Relaxed point defects in AgZnCuSnTe4 (I-4)

Each is one defect in a periodic cell, named by the atoms that it adds and removes. Nearby atoms may have rearranged, and its site needn't be the most stable one. Unless it was free, the lattice is the bulk crystal's, which may come from another functional.

One Zn vacancy (Ag8Cu8Sn8Te32Zn7), relaxed in r2SCAN:
63
Lattice="-12.4848 0 0 0 -12.4848 0 18.7273 18.7273 12.4573" pbc="T T T"
Zn -3.111 -9.38 0.003
Ag -0.003 -6.244 0.001
Zn -9.377 -3.106 0.004
Ag -6.245 -0.001 0.001
Ag -0.003 -0.001 0.026
Te 1.502 -7.963 1.573
Te -4.726 -7.941 1.559
Te -7.762 -4.545 1.559
Te -1.507 -4.522 1.573
Te -4.742 -1.716 1.556
Te 1.515 -1.705 1.587
Te -7.747 1.716 1.555
Te -1.519 1.705 1.586
Sn -3.103 -6.251 3.132
Sn 3.098 -6.233 3.131
Cu -6.261 -3.12 3.12
Sn -3.081 -0.071 3.15
Cu -6.23 3.121 3.12
Cu -0.078 -3.056 3.174
Sn 3.077 0.072 3.15
Cu 0.073 3.057 3.175
Te -4.818 -4.62 4.674
Te 1.403 -4.604 4.686
Te 4.793 -1.6 4.666
Te -4.799 1.599 4.665
Te -1.409 4.604 4.687
Te 4.812 4.62 4.674
Te -1.302 -1.451 4.753
Te 1.297 1.452 4.752
Ag -3.041 -3.064 6.141
Ag 3.037 3.061 6.14
Zn 6.241 0 6.213
Zn -0.001 6.242 6.243
Zn 6.24 6.243 6.228
Ag 9.416 3.039 6.316
Ag 3.062 9.444 6.316
Te 11.027 1.305 7.709
Te 1.454 11.181 7.709
Te 4.603 1.405 7.771
Te 1.597 4.794 7.791
Te 7.862 4.816 7.784
Te 4.618 7.667 7.784
Te 10.885 7.689 7.792
Te 7.879 11.078 7.771
Sn 6.231 3.101 9.326
Sn 12.411 3.081 9.31
Cu 3.117 6.225 9.336
Cu 9.362 6.26 9.336
Sn 6.248 9.384 9.325
Sn 12.554 9.405 9.31
Cu 3.056 12.411 9.286
Cu 9.422 12.561 9.285
Te 4.542 4.723 10.897
Te 10.766 4.743 10.902
Te 14.199 7.742 10.902
Te 7.937 7.761 10.897
Te 4.521 10.98 10.885
Te 10.775 10.968 10.871
Te 7.959 13.991 10.887
Te 14.188 14.002 10.872
Ag 12.482 12.483 12.431
Zn 9.376 9.375 12.454
Zn 15.589 15.593 12.455
